Relaxed surfaces of SnP2F2O6 (P-3)

Miller indices refer to the conventional cell with roughly a = 5.0 Å, c = 6.6 Å. A slab's termination, or an adsorbate's site, needn't be the most stable one. Unless it was free, the lattice is the bulk crystal's, which may come from another functional.

A (0001) slab (4 F, 12 O, 4 P and 2 Sn atoms), relaxed in r2SCAN:
22
Lattice="5.0449 0 0 -2.5225 4.369 0 0 0 27.4317" pbc="T T F"
F 2.522 1.456 7.138
P 2.522 1.456 8.676
O 1.622 0.305 9.077
O 3.97 1.252 9.077
O 1.976 2.812 9.077
Sn 0 0 10.263
O 0.544 1.556 11.45
O -1.447 3.119 11.45
O 0.902 4.062 11.45
P 0 2.913 11.85
F 0 2.913 13.39
F 2.522 1.456 14.041
P 2.522 1.456 15.582
O 1.62 0.307 15.982
O 3.969 1.25 15.982
O 1.978 2.813 15.982
Sn 0 0 17.169
O 0.547 1.557 18.354
O -1.447 3.117 18.354
O 0.901 4.064 18.354
P 0 2.913 18.756
F 0 2.913 20.294
